Relaxed structures from a DFT study of the aqueous oxidation of the In-N bond of In(OH)2(H2O)-NH2 (a cluster model of InN) by Br2; 3 further explicit waters, multistep oxidation

They can include metastable forms and fragments. Learned potentials proposed many of the starting structures.

The products' complex (2 Br, 12 H, 1 In, 1 N and 6 O atoms, singlet), relaxed in B3LYP-D4 in a continuum of water:
22
pbc="F F F"
O -2.554 -0.32 -0.589
In 1.022 -0.959 0.366
O -0.041 0.648 -0.432
O 0.949 -1.825 -1.775
N 0.962 2.703 1.959
Br 3.576 -0.89 0.348
Br -0.075 -3.049 1.365
O 0.46 3.008 0.663
O 0.885 0.09 2.371
O -1.608 -2.128 -2.402
H -1.668 0.125 -0.491
H 0.165 0.731 -1.376
H 1.398 -2.679 -1.882
H -0.003 -1.969 -2.068
H -2.048 -1.471 -1.802
H 0.4 3.244 2.624
H -3.15 0.365 -0.929
H 0.27 2.117 0.244
H 0.063 -0.107 2.849
H 0.911 1.12 2.255
H 1.912 3.087 2.006
H -1.825 -1.84 -3.302

An intermediate (2 Br, 12 H, 1 In, 1 N and 6 O atoms, singlet), relaxed in B3LYP-D4 in a continuum of water:
22
pbc="F F F"
O -1.892 -0.208 1.552
In -0.371 0.002 0.176
O 0.868 1.617 -0.178
O 1.218 -0.738 1.675
N 0.123 -1.743 -1.067
Br 2.114 -1.679 -1.543
Br 4.859 -1.259 -1.881
O -1.925 0.628 -1.391
O 3.26 0.748 0.704
O -3.897 1.058 0.349
H -1.572 -0.014 2.446
H 0.683 2.008 -1.045
H 0.998 -0.509 2.592
H 2.08 -0.278 1.47
H -0.399 -1.772 -1.949
H -0.032 -2.638 -0.592
H -1.661 1.417 -1.893
H -2.762 0.869 -0.9
H 2.491 1.176 0.238
H 3.747 0.261 0.014
H -4.667 0.475 0.267
H -3.262 0.582 0.955

An intermediate (2 Br, 12 H, 1 In, 1 N and 6 O atoms, singlet), relaxed in B3LYP-D4 in a continuum of water:
22
pbc="F F F"
O 0.422 1.302 -1.685
In 0.493 -0.354 -0.406
O 0.179 -1.945 1.251
O 1.649 -1.819 -1.316
N 2.205 0.367 1.02
Br 2.389 2.24 1.348
Br -3.09 -1.666 1.607
O -1.52 -1.095 -1.23
O -0.845 0.746 1.067
O -1.194 2.939 -0.406
H 1.312 1.597 -1.931
H 0.462 -2.825 0.95
H -2.14 -1.361 -0.506
H 2.049 -1.456 -2.121
H 2.091 -0.068 1.944
H 3.116 0.055 0.661
H -0.773 -2.042 1.496
H -1.417 -1.884 -1.789
H -1.648 0.236 1.317
H -1.153 1.593 0.635
H -2.021 3.01 -0.906
H -0.564 2.43 -1.001

An intermediate (2 Br, 12 H, 1 In, 1 N and 6 O atoms, singlet), relaxed in B3LYP-D4 in a continuum of water:
22
pbc="F F F"
O -1.055 1.002 1.318
In 0.933 0.566 0.899
O 1.054 2.221 -0.683
O 1.553 -0.795 -0.533
N 0.48 -1.325 2.271
Br 1.881 -2.574 2.619
Br 2.716 1.549 2.449
O -0.797 1.56 -2.449
O -2.205 -0.137 -0.868
O -0.546 -2.37 -1.021
H 0.136 -1.03 3.192
H 0.836 3.104 -0.342
H 0.274 -1.825 -0.841
H -0.419 1.065 -3.192
H -1.345 0.899 -1.942
H -0.276 -1.869 1.838
H -1.194 1.959 1.247
H 1.797 -0.327 -1.346
H 0.364 2.018 -1.39
H -1.872 0.281 -0.03
H -0.611 -2.985 -0.275
H -1.704 -0.985 -0.922
